Relaxed surfaces of CoGe2 (Cmce)

Miller indices refer to the conventional cell with roughly a = 10.8 Å, b = 5.6 Å, c = 5.6 Å. A slab's termination, or an adsorbate's site, needn't be the most stable one. Unless it was free, the lattice is the bulk crystal's, which may come from another functional.

A (403) slab (28 Co and 56 Ge atoms), relaxed in r2SCAN:
84
Lattice="5.5998 0 0 -2.7999 19.6941 0 0 0 24.8731" pbc="T T F"
Ge 4.159 8.115 7.046
Ge -1.382 10.763 7.423
Ge 1.225 10.992 7.475
Ge 1.275 1.34 7.71
Co 2.851 12.658 7.901
Ge -1.173 14.394 7.897
Co 2.762 2.989 8.024
Ge 1.322 4.871 8.141
Ge 4.255 4.932 8.059
Ge 0.854 8.325 8.289
Co 2.727 6.847 8.498
Ge 1.721 14.71 8.529
Co -0.041 16.301 8.688
Ge -1.354 18.188 8.888
Ge 1.298 18.222 8.922
Ge 4.643 2.345 9.128
Co 0.032 0.232 9.384
Co 2.833 0.593 9.373
Ge 3.773 8.772 9.477
Co 0.012 10.336 9.477
Ge -1.387 12.288 9.811
Ge 1.387 12.336 9.793
Ge 1.9 2.837 10.135
Ge -2.01 15.781 10.05
Co -0.055 14.274 10.21
Co 0.006 4.29 10.258
Ge 4.19 6.255 10.437
Ge 1.403 6.264 10.478
Co 0.054 8.211 10.835
Ge 1.92 9.749 10.808
Ge 0.853 16.392 10.928
Co 2.778 17.897 10.995
Ge 1.482 0.143 11.34
Ge 4.173 0.141 11.374
Co 0.021 2.076 11.487
Ge 3.706 3.691 11.603
Ge -0.883 10.344 11.714
Co 2.769 11.869 11.748
Ge 1.351 13.846 12.106
Ge -1.477 13.853 12.102
Co 2.739 15.816 12.419
Ge -0.917 17.336 12.408
Ge 0.917 4.308 12.466
Co 2.861 5.828 12.454
Ge 1.477 7.791 12.771
Ge 4.249 7.798 12.768
Co 2.831 9.775 13.125
Ge 0.883 11.3 13.159
Ge 1.894 17.953 13.27
Co -0.021 19.568 13.387
Ge 1.318 1.807 13.533
Ge 4.227 1.809 13.499
Co 2.822 3.747 13.878
Ge 4.747 5.252 13.945
Co -0.054 13.433 14.038
Ge 3.68 11.895 14.066
Ge -1.403 15.38 14.395
Ge 1.41 15.389 14.436
Co -0.006 17.354 14.615
Co 0.055 7.37 14.663
Ge -1.9 18.807 14.739
Ge 2.01 5.863 14.823
Ge 4.213 9.308 15.081
Ge 1.387 9.356 15.062
Co -0.012 11.308 15.396
Ge 1.827 12.872 15.396
Co -0.033 1.357 15.501
Co 2.768 1.718 15.489
Ge 0.957 19.299 15.745
Ge 4.302 3.422 15.951
Ge 1.354 3.456 15.985
Co 0.041 5.343 16.185
Ge 3.879 6.934 16.345
Co 2.873 14.797 16.375
Ge -0.854 13.319 16.584
Ge -1.322 16.773 16.733
Ge 1.345 16.712 16.814
Co 2.838 18.655 16.85
Ge 1.173 7.25 16.976
Co 2.749 8.986 16.972
Ge 1.524 0.61 17.163
Ge -1.225 10.652 17.399
Ge 1.382 10.881 17.45
Ge 1.441 13.529 17.828

A (512) slab (28 Co and 56 Ge atoms), relaxed in r2SCAN:
84
Lattice="8.2706 0 0 0.0101 12.5249 0 0 0 25.4766" pbc="T T F"
Ge 4.721 11.981 6.949
Ge 0.206 0.605 7.118
Ge 4.015 2.17 7.217
Co 6.178 1.284 7.325
Co 1.706 2.466 7.761
Ge 7.648 3.074 7.857
Ge 7.573 9.408 7.921
Co 5.237 10.014 8.101
Ge 2.897 10.199 8.228
Ge 2.562 0.325 8.404
Ge 2.653 4.509 8.504
Co 0.77 11.244 8.537
Ge 6.615 5.652 8.607
Ge 6.691 11.87 8.706
Co 4.287 6.223 8.857
Ge 2.161 7.273 8.865
Co 8.096 7.461 9.312
Ge 5.721 8.099 9.44
Ge 5.729 1.888 9.544
Co 3.386 2.414 9.667
Ge 0.946 2.431 10.003
Ge 0.7 5.372 10.115
Co 7.13 3.755 10.184
Ge 4.77 4.361 10.251
Ge 0.665 9.575 10.286
Ge 4.781 10.622 10.341
Co 2.442 11.299 10.434
Ge 0.378 0.052 10.555
Co 6.245 12.499 10.997
Ge 3.855 0.58 11.136
Ge 3.832 6.918 11.112
Co 1.493 7.52 11.25
Ge 7.34 7.433 11.601
Co 5.279 8.76 11.801
Ge 2.919 3.103 11.932
Ge 2.912 9.404 11.92
Ge 7.135 10.392 11.866
Ge 6.996 2.099 11.974
Co 0.566 3.765 12.009
Ge 6.747 5.081 12.168
Co 4.316 5.011 12.562
Ge 1.957 5.621 12.692
Ge 1.971 11.901 12.785
Co 7.882 12.512 12.915
Ge 5.452 12.441 13.308
Co 3.353 1.232 13.467
Ge 0.999 1.895 13.545
Ge 5.193 2.898 13.503
Ge 5.064 7.131 13.611
Ge 1.016 8.119 13.557
Co 6.919 8.762 13.676
Ge 4.859 10.089 13.876
Co 2.435 10.002 14.227
Ge 0.063 4.418 14.341
Ge 0.096 10.604 14.365
Co 5.954 5.023 14.48
Ge 3.54 4.945 14.921
Co 1.486 6.223 15.043
Ge 7.417 6.901 15.135
Ge 7.419 0.637 15.225
Ge 3.263 7.948 15.19
Co 5.058 1.243 15.293
Ge 3.228 12.15 15.362
Ge 2.972 2.566 15.474
Co 0.532 2.583 15.809
Ge 6.46 3.109 15.933
Ge 6.478 9.423 16.037
Co 4.102 10.061 16.165
Ge 1.767 10.249 16.611
Co 7.912 11.3 16.619
Ge 5.507 5.652 16.77
Co 3.158 6.278 16.94
Ge 5.583 11.87 16.87
Ge 1.265 0.489 16.973
Ge 1.356 4.673 17.073
Ge 1.031 7.323 17.249
Co 6.961 7.509 17.376
Ge 4.54 1.923 17.62
Ge 4.626 8.114 17.555
Co 2.212 2.531 17.716
Co 6.011 3.714 18.152
Ge 8.174 2.827 18.26
Ge 3.712 4.393 18.358
Ge 7.477 5.542 18.527

A (312) slab (20 Co and 40 Ge atoms), relaxed in r2SCAN:
60
Lattice="8.2706 0 0 -0.6775 9.9608 0 0 0 24.3121" pbc="T T F"
Ge 7.146 0.016 7.173
Co 4.111 9.45 7.536
Ge 6.809 4.233 7.719
Co -0.41 8.217 7.935
Ge 1.908 8.69 7.872
Ge 5.159 1.758 7.987
Ge 1.595 2.727 8.14
Ge 5.482 7.635 8.07
Ge 0.419 6.081 8.312
Co 7.509 2.08 8.37
Co 3.064 0.964 8.772
Ge 4.468 5.31 8.98
Ge 0.739 0.305 9.082
Co 2.114 4.776 9.356
Co 5.836 3.402 9.761
Ge 4.161 9.491 9.825
Ge 2.503 7.08 9.937
Ge 3.501 2.92 10.11
Ge -0.011 3.716 10.085
Ge 7.279 7.81 10.173
Ge 6.606 1.189 10.434
Co 4.939 7.266 10.492
Co 0.416 5.976 10.852
Ge 2.548 0.478 11.111
Ge 6.305 5.391 11.106
Co -0.509 9.865 11.419
Ge 2.264 4.697 11.78
Co 3.254 8.545 11.829
Ge 0.566 2.233 12.058
Ge 0.915 7.999 12.14
Ge 5.343 2.996 12.172
Ge 5.692 8.762 12.254
Co 3.004 2.45 12.483
Ge 3.994 6.298 12.532
Co 6.767 1.13 12.893
Ge 4.387 0.556 13.201
Ge -0.046 5.604 13.206
Co 5.842 5.019 13.46
Co 1.319 3.729 13.82
Ge -0.348 9.806 13.878
Ge 7.25 3.185 14.139
Ge 6.269 7.279 14.227
Ge 2.758 8.075 14.202
Ge 3.755 3.915 14.375
Ge 2.098 1.504 14.487
Co 0.422 7.593 14.551
Co 4.144 6.219 14.956
Ge 6.196 0.729 15.23
Ge 1.79 5.685 15.332
Co 3.871 0.071 15.54
Co 7.02 8.915 15.942
Ge 5.839 4.914 16
Ge 0.777 3.36 16.242
Ge 4.663 8.268 16.172
Ge 1.099 9.237 16.325
Ge 4.351 2.305 16.44
Co 6.669 2.778 16.377
Ge 7.72 6.762 16.593
Co 2.147 1.545 16.776
Ge 8.06 1.018 17.14

A (110) slab (12 Co and 24 Ge atoms), relaxed in r2SCAN:
36
Lattice="5.6073 0 0 0 6.0796 0 0 0 28.0219" pbc="T T F"
Ge 3.969 3.702 7.036
Co 5.582 2.116 7.443
Ge 1.43 0.294 7.849
Ge 4.139 0.292 7.768
Ge 1.907 3.041 8.398
Co 0.046 4.521 8.439
Ge 4.681 2.547 9.532
Co 2.785 1.08 9.754
Ge 1.407 5.241 10.299
Ge 4.205 5.243 10.27
Co 2.782 3.331 10.812
Ge 0.87 1.81 11.069
Ge 3.672 1.318 12.003
Co 5.579 5.879 12.175
Ge 1.38 3.965 12.755
Ge 4.169 3.95 12.759
Co 5.582 2.05 13.357
Ge 1.883 0.531 13.56
Ge 4.687 0.023 14.461
Co 2.778 4.583 14.665
Ge 1.365 2.683 15.263
Ge 4.184 2.668 15.267
Co 2.776 0.754 15.847
Ge 0.868 5.315 16.019
Ge 3.674 4.823 16.953
Co 5.585 3.302 17.21
Ge 4.211 1.392 17.723
Ge 1.401 1.39 17.752
Co 5.589 5.553 18.268
Ge 1.877 4.086 18.49
Co 2.85 2.112 19.583
Ge 4.711 3.592 19.624
Ge 4.234 0.26 20.173
Ge 1.335 0.262 20.254
Co 2.778 4.518 20.579
Ge 1.165 2.932 20.986

A (211) slab (28 Co and 56 Ge atoms), relaxed in r2SCAN:
84
Lattice="7.9246 0 0 -0.0105 13.3897 0 0 0 25.2106" pbc="T T F"
Ge 2.107 2.013 6.973
Ge -0.004 11.948 7.177
Ge 3.935 12.009 7.212
Ge 5.961 8.536 7.336
Ge 4.358 1.374 7.737
Co 0.065 9.649 7.93
Co 3.952 9.694 7.939
Co 1.961 13.18 7.911
Co 5.932 13.049 8.016
Ge 0.394 7.421 8.488
Ge 3.621 7.456 8.504
Ge 2.02 4.139 8.578
Ge 1.989 10.833 8.64
Ge 5.956 4.104 8.713
Ge 5.965 10.786 8.68
Ge 7.904 0.461 9.118
Co 2.012 1.775 9.422
Co 5.961 1.856 9.42
Co 0.041 5.287 9.427
Co 3.984 5.316 9.437
Ge 5.966 6.712 9.44
Ge 0.06 2.974 10.203
Ge 3.94 2.982 10.184
Ge 2.689 13.008 10.184
Ge 5.173 13.044 10.228
Ge 0.026 9.684 10.287
Ge 3.94 9.67 10.307
Ge 2.006 5.974 10.714
Co 7.914 7.35 10.95
Co 4.015 7.358 10.981
Co 5.945 10.837 11.09
Co 1.967 10.853 11.117
Ge 7.913 12.362 11.186
Ge 4.728 5.155 11.738
Ge 2.017 1.828 11.837
Ge 5.966 1.838 11.838
Ge 7.224 5.156 11.755
Ge 1.975 8.501 11.805
Ge 5.97 8.507 11.792
Ge 3.951 11.414 12.458
Co 5.904 12.885 12.537
Co 3.99 3.011 12.639
Co 1.967 12.875 12.571
Co 0.053 3.001 12.673
Ge 2.005 4.473 12.752
Ge 0.001 0.658 13.373
Ge 3.95 0.669 13.373
Ge 3.982 7.386 13.405
Ge 7.911 7.379 13.418
Ge 1.228 10.731 13.472
Ge 6.657 10.731 13.455
Ge 5.968 3.525 14.025
Co 0.011 5.05 14.121
Co 3.99 5.033 14.094
Co 1.942 8.529 14.23
Co 5.967 8.537 14.26
Ge 3.95 9.912 14.496
Ge 2.017 6.216 14.904
Ge 5.93 6.202 14.924
Ge 0.784 2.842 14.983
Ge 3.268 2.879 15.027
Ge 2.017 12.904 15.026
Ge 5.897 12.912 15.008
Co 0.006 0.641 15.79
Co 3.955 0.722 15.788
Ge 7.915 9.174 15.77
Co 1.973 10.57 15.774
Co 5.915 10.6 15.783
Ge 5.987 2.036 16.093
Ge 7.916 5.1 16.531
Ge 0.001 11.783 16.498
Ge 3.967 5.054 16.57
Ge 3.936 11.747 16.632
Ge 2.336 8.431 16.706
Ge 5.563 8.466 16.723
Co 0.024 2.837 17.195
Co 3.995 2.707 17.3
Co 2.004 6.192 17.272
Co 5.891 6.238 17.281
Ge 1.609 1.122 17.474
Ge -0.005 7.35 17.875
Ge 2.022 3.878 17.999
Ge 5.961 3.938 18.034
Ge 3.86 0.484 18.237

A (512) slab (28 Co and 56 Ge atoms), relaxed in r2SCAN:
84
Lattice="8.2706 0 0 0.0101 12.5249 0 0 0 25.4641" pbc="T T F"
Ge 5.716 1.836 7.167
Co 3.317 2.438 7.384
Ge 1.039 2.895 7.404
Ge 0.935 9.541 7.723
Co 7.122 3.686 7.768
Ge 4.721 4.283 7.79
Ge 0.442 5.516 7.916
Ge 4.717 10.688 7.856
Co 2.413 11.361 8.079
Ge 0.279 12.245 8.084
Co 6.254 12.485 8.546
Ge 3.771 6.922 8.6
Ge 3.869 0.585 8.697
Co 1.416 7.484 8.732
Ge 7.304 7.595 9.113
Ge 7.047 10.319 9.185
Co 5.206 8.755 9.275
Ge 7.049 2.073 9.497
Ge 2.885 9.411 9.46
Ge 2.875 3.114 9.553
Ge 6.658 5.062 9.636
Co 0.548 3.727 9.673
Co 4.279 4.99 10.137
Ge 1.948 5.628 10.258
Ge 1.941 11.937 10.349
Co 7.87 0.009 10.478
Ge 5.459 12.428 10.825
Co 3.405 1.248 11.013
Ge 5.24 2.876 11.062
Ge 5.076 7.123 11.081
Ge 0.977 8.143 11.054
Ge 1.013 1.869 11.166
Co 6.901 8.79 11.204
Ge 4.873 10.071 11.341
Co 2.443 10.009 11.763
Ge 0.047 4.393 11.943
Ge 0.057 10.624 11.893
Co 5.969 5.022 11.989
Ge 3.536 4.933 12.454
Co 1.453 6.285 12.555
Ge 7.364 6.911 12.674
Ge 3.291 7.913 12.664
Ge 7.398 0.588 12.79
Ge 3.21 12.111 12.8
Co 5.038 1.214 12.909
Ge 2.955 2.566 13.01
Co 0.522 2.477 13.475
Ge 6.444 3.106 13.521
Ge 6.445 9.4 13.571
Co 4.058 10.015 13.701
Ge 1.629 9.953 14.123
Ge 5.478 5.63 14.298
Co 7.871 11.234 14.26
Ge 1.416 0.377 14.384
Ge 1.252 4.624 14.402
Ge 5.524 11.881 14.41
Co 3.086 6.252 14.451
Ge 1.043 7.596 14.639
Co 6.892 7.491 14.987
Ge 4.56 8.087 15.115
Ge 4.544 1.871 15.207
Co 2.212 2.509 15.327
Ge 8.104 2.437 15.828
Co 5.943 3.772 15.791
Ge 3.616 4.385 15.911
Ge 7.713 5.426 15.967
Ge 3.617 10.613 16.004
Co 1.295 11.27 16.189
Ge 7.725 9.705 16.279
Ge 7.468 12.429 16.351
Co 5.075 0.015 16.732
Ge 2.622 6.914 16.767
Ge 2.721 0.577 16.864
Co 0.248 7.539 16.918
Ge 6.223 7.779 17.381
Co 4.088 8.663 17.385
Ge 6.049 1.983 17.548
Ge 1.784 9.336 17.609
Ge 1.77 3.217 17.674
Co 7.64 3.813 17.696
Ge 5.566 10.483 17.741
Ge 5.452 4.604 18.06
Co 3.174 5.061 18.08
Ge 0.775 5.663 18.297

A (101) slab (20 Co and 40 Ge atoms), relaxed in r2SCAN:
60
Lattice="5.5998 0 0 0 12.1625 0 0 0 25.549" pbc="T T F"
Ge 1.216 1.09 7.008
Ge 4.383 7.171 7.008
Co 2.856 2.678 7.458
Co 2.744 8.759 7.458
Ge 4.288 4.542 7.743
Ge 1.312 10.624 7.743
Ge 1.403 4.482 7.874
Ge 4.197 10.563 7.874
Ge 4.76 1.729 8.423
Ge 0.84 7.81 8.423
Co 2.873 0.289 8.457
Co 2.727 6.37 8.457
Ge 1.878 2.255 9.525
Ge 3.722 8.336 9.525
Co 5.575 3.715 9.755
Co 0.025 9.797 9.755
Ge 1.354 5.634 10.311
Ge 4.164 5.639 10.269
Ge 1.435 11.72 10.269
Ge 4.246 11.716 10.311
Co 5.592 1.466 10.838
Co 0.008 7.548 10.838
Ge 3.676 2.989 11.069
Ge 1.924 9.071 11.069
Ge 0.894 3.482 12.004
Ge 4.706 9.564 12.004
Co 2.804 5.011 12.192
Co 2.796 11.092 12.192
Ge 1.362 0.837 12.775
Ge 4.186 0.837 12.775
Ge 1.414 6.918 12.775
Ge 4.237 6.918 12.775
Co 2.796 2.745 13.357
Co 2.804 8.826 13.357
Ge 4.706 4.273 13.545
Ge 0.894 10.354 13.545
Ge 1.924 4.766 14.48
Ge 3.676 10.847 14.48
Co 5.592 0.208 14.711
Co 0.008 6.289 14.711
Ge 4.246 2.121 15.238
Ge 1.354 8.202 15.238
Ge 1.435 2.116 15.28
Ge 4.164 8.198 15.28
Co 0.025 4.04 15.794
Co 5.575 10.121 15.794
Ge 3.722 5.501 16.024
Ge 1.878 11.582 16.024
Co 2.873 1.385 17.092
Ge 0.84 6.027 17.126
Co 2.727 7.466 17.092
Ge 4.76 12.108 17.126
Ge 4.197 3.273 17.675
Ge 1.403 9.355 17.675
Ge 1.312 3.213 17.806
Ge 4.288 9.294 17.806
Co 2.744 5.077 18.091
Co 2.856 11.159 18.091
Ge 1.216 0.584 18.541
Ge 4.383 6.666 18.541
